Relaxed crystal structures

HgCdS2 (R-3m), relaxed in r2SCAN+rVV10:
{"group": "R-3m", "cell": {"a": 4.061, "c": 21.803}, "sites": [["Hg", "3a", 0, 0, 0], ["Cd", "3b", 0, 0, 0.5], ["S", "6c", 0, 0, 0.106]]}

HgCdS2 (C2/c), relaxed in r2SCAN+rVV10:
{"group": "C2/c", "cell": {"a": 6.842, "b": 4.245, "c": 13.619, "beta": 110.47}, "sites": [["Hg", "4a", 0, 0, 0], ["Cd", "4e", 0, 0.4884, 0.25], ["S", "8f", 0.297, 0.851, 0.3684]]}

HgCdPCl (C2/m), relaxed in r2SCAN+rVV10:
{"group": "C2/m", "cell": {"a": 13.793, "b": 4.268, "c": 6.817, "beta": 73.62}, "sites": [["Hg", "2a", 0, 0, 0], ["Hg", "2c", 0, 0, 0.5], ["P", "4i", 0.1292, 0, 0.1746], ["Cd", "4i", 0.2147, 0.5, 0.2485], ["Cl", "4i", 0.3449, 0, 0.3377]]}

CdAuSeCl (C2/m), relaxed in r2SCAN+rVV10:
{"group": "C2/m", "cell": {"a": 14.343, "b": 4.101, "c": 6.913, "beta": 72.51}, "sites": [["Au", "2a", 0, 0, 0], ["Au", "2c", 0, 0, 0.5], ["Se", "4i", 0.1248, 0, 0.1709], ["Cd", "4i", 0.2212, 0.5, 0.2753], ["Cl", "4i", 0.3359, 0, 0.3255]]}

HgCd2S3 (P3m1), relaxed in r2SCAN+rVV10:
{"group": "P3m1", "cell": {"a": 4.076, "c": 10.757}, "sites": [["Hg", "1a", 0, 0, 0], ["S", "1a", 0, 0, 0.2118], ["Cd", "1b", "1/3", "2/3", 0.3462], ["S", "1c", "2/3", "1/3", 0.458], ["Cd", "1c", "2/3", "1/3", 0.6814], ["S", "1a", 0, 0, 0.7804]]}

HgCd3S4 (P-3m1), relaxed in r2SCAN+rVV10:
{"group": "P-3m1", "cell": {"a": 4.069, "c": 14.363}, "sites": [["Hg", "1a", 0, 0, 0], ["S", "2c", 0, 0, 0.1621], ["Cd", "2d", "1/3", "2/3", 0.2432], ["S", "2d", "1/3", "2/3", 0.4074], ["Cd", "1b", 0, 0, 0.5]]}

YCd2AuS4 (P-3m1), relaxed in r2SCAN+rVV10:
{"group": "P-3m1", "cell": {"a": 4.11, "c": 14.061}, "sites": [["Au", "1a", 0, 0, 0], ["S", "2c", 0, 0, 0.1625], ["Cd", "2d", "1/3", "2/3", 0.2205], ["S", "2d", "1/3", "2/3", 0.4006], ["Y", "1b", 0, 0, 0.5]]}

HgCdS2 (Pmn21), relaxed in r2SCAN+rVV10:
{"group": "Pmn2_1", "cell": {"a": 4.134, "b": 7.074, "c": 6.722}, "sites": [["Hg", "2a", 0, 0.0042, 0], ["Cd", "2a", 0, 0.4884, 0.2027], ["S", "2a", 0, 0.1366, 0.3453], ["S", "2a", 0, 0.3677, 0.8494]]}

HgCdS2 (Ibam), relaxed in r2SCAN+rVV10:
{"group": "Ibam", "cell": {"a": 6.691, "b": 8.336, "c": 6.93}, "sites": [["Cd", "4a", 0, 0, 0.25], ["Hg", "4d", 0.5, 0, 0], ["S", "8j", 0.2077, 0.1567, 0]]}

HgCdTe2 (Ibam), relaxed in r2SCAN+rVV10:
{"group": "Ibam", "cell": {"a": 7.24, "b": 9.692, "c": 7.444}, "sites": [["Cd", "4a", 0, 0, 0.25], ["Hg", "4d", 0.5, 0, 0], ["Te", "8j", 0.2053, 0.1645, 0]]}

HgCd3Se4 (C2/m), relaxed in r2SCAN+rVV10:
{"group": "C2/m", "cell": {"a": 10.773, "b": 7.149, "c": 6.969, "beta": 127.61}, "sites": [["Hg", "2a", 0, 0, 0], ["Cd", "2b", 0, 0.5, 0], ["Cd", "4h", 0, 0.2507, 0.5], ["Se", "4i", 0.165, 0, 0.8618], ["Se", "4i", 0.3353, 0, 0.5473]]}

MgHgCd2Te4 (C2), relaxed in r2SCAN+rVV10:
{"group": "C2", "cell": {"a": 11.776, "b": 7.436, "c": 7.327, "beta": 126.6}, "sites": [["Hg", "2a", 0, 0.008, 0], ["Cd", "2a", 0, 0.4979, 0], ["Mg", "2b", 0, 0.2531, 0.5], ["Cd", "2b", 0, 0.7527, 0.5], ["Te", "4c", 0.1653, 0.0063, 0.8627], ["Te", "4c", 0.3354, 0.9995, 0.5444]]}

HgCd3S4 (C2/m), relaxed in r2SCAN+rVV10:
{"group": "C2/m", "cell": {"a": 10.175, "b": 6.962, "c": 6.782, "beta": 128.21}, "sites": [["Hg", "2a", 0, 0, 0], ["Cd", "2b", 0, 0.5, 0], ["Cd", "4h", 0, 0.2503, 0.5], ["S", "4i", 0.1613, 0, 0.8582], ["S", "4i", 0.3388, 0, 0.5525]]}

HgCd3Se4 (C2/m), relaxed in r2SCAN:
{"group": "C2/m", "cell": {"a": 10.928, "b": 7.254, "c": 6.99, "beta": 126.96}, "sites": [["Hg", "2a", 0, 0, 0], ["Cd", "2b", 0, 0.5, 0], ["Cd", "4h", 0, 0.2508, 0.5], ["Se", "4i", 0.1598, 0, 0.856], ["Se", "4i", 0.3407, 0, 0.5528]]}

HgCd3Te2Se2 (C2/m), relaxed in r2SCAN:
{"group": "C2/m", "cell": {"a": 11.612, "b": 7.444, "c": 7.124, "beta": 126.01}, "sites": [["Hg", "2a", 0, 0, 0], ["Cd", "2b", 0, 0.5, 0], ["Cd", "4h", 0, 0.2621, 0.5], ["Te", "4i", 0.1672, 0, 0.8589], ["Se", "4i", 0.3515, 0, 0.5649]]}

YCd2AuSe4 (P-3m1), relaxed in r2SCAN:
{"group": "P-3m1", "cell": {"a": 4.31, "c": 14.764}, "sites": [["Au", "1a", 0, 0, 0], ["Se", "2c", 0, 0, 0.163], ["Cd", "2d", "1/3", "2/3", 0.2204], ["Se", "2d", "1/3", "2/3", 0.4004], ["Y", "1b", 0, 0, 0.5]]}
